Relaxed structures: Fd-3m Ge(111) on P-31m Li2ZrF6(10-10)

5 cells of Ge(111) on 3 of Li2ZrF6(10-10), with [1-21] along [1-213]; the film is strained by +2.6% and −4.6% in the plane and +0.6% along its normal. The learned potential PET-MAD placed the film on the substrate, for up to three pairs of terminations. DFT then relaxed up to 6 Å on each side of the interface, with the rest of the substrate held and the rest of the film rigid, and the same atoms of each slab alone.

The strained slab of Fd-3m Ge(111) alone (Ge70H5), relaxed in r2SCAN+rVV10:
75
Lattice="4.6105 4.9053 0 -9.2211 4.9053 0 0 0 35.84" pbc="T T F"
Ge 1.492 3.621 6.693
Ge -1.321 6.532 6.68
Ge -4.067 9.496 6.713
Ge -2.14 2.643 7.7
Ge -4.99 5.636 7.7
Ge -0.537 4.46 7.858
Ge 3.044 5.175 7.911
Ge -7.303 6.347 7.859
Ge -3.33 7.403 7.874
Ge -4.497 3.238 7.957
Ge -0.718 4.263 10.344
Ge -7.155 6.246 10.345
Ge -4.409 3.285 10.442
Ge 2.989 5.264 10.38
Ge -3.485 7.21 10.353
Ge -0.104 2.049 11.23
Ge -6.587 4.016 11.232
Ge -2.867 4.987 11.231
Ge 0.821 5.946 11.234
Ge -5.635 7.926 11.227
Ge -0.112 2.066 13.679
Ge -6.566 4.029 13.679
Ge -2.878 5.01 13.679
Ge 0.811 5.991 13.679
Ge -5.644 7.953 13.679
Ge -2.273 2.763 14.515
Ge 1.415 3.744 14.515
Ge -8.728 4.725 14.515
Ge -5.039 5.706 14.515
Ge -1.351 6.687 14.515
Ge -2.263 2.72 16.967
Ge 1.425 3.701 16.967
Ge -8.718 4.683 16.967
Ge -5.029 5.664 16.967
Ge -1.341 6.645 16.967
Ge -4.424 3.417 17.803
Ge -0.736 4.398 17.803
Ge 2.952 5.379 17.803
Ge -7.191 6.36 17.803
Ge -3.502 7.342 17.803
Ge -4.415 3.374 20.254
Ge -0.726 4.356 20.254
Ge 2.962 5.337 20.254
Ge -7.181 6.318 20.254
Ge -3.493 7.299 20.254
Ge -0.121 2.109 21.091
Ge -6.576 4.071 21.091
Ge -2.888 5.052 21.091
Ge 0.801 6.033 21.091
Ge -5.654 7.995 21.091
Ge -0.126 2.124 23.539
Ge -6.58 4.086 23.539
Ge -2.892 5.067 23.539
Ge 0.797 6.048 23.539
Ge -5.658 8.01 23.539
Ge -2.288 2.828 24.376
Ge 1.4 3.808 24.376
Ge -8.743 4.79 24.376
Ge -5.055 5.771 24.376
Ge -1.366 6.752 24.376
Ge -2.293 2.824 26.821
Ge 1.396 3.805 26.821
Ge -8.747 4.787 26.821
Ge -5.059 5.768 26.821
Ge -1.371 6.749 26.821
Ge -4.456 3.529 27.617
Ge -0.767 4.51 27.617
Ge 2.921 5.491 27.617
Ge -7.222 6.472 27.617
Ge -3.534 7.453 27.617
H -4.461 3.542 29.158
H -0.772 4.523 29.158
H 2.916 5.505 29.158
H -7.227 6.486 29.158
H -3.539 7.467 29.158
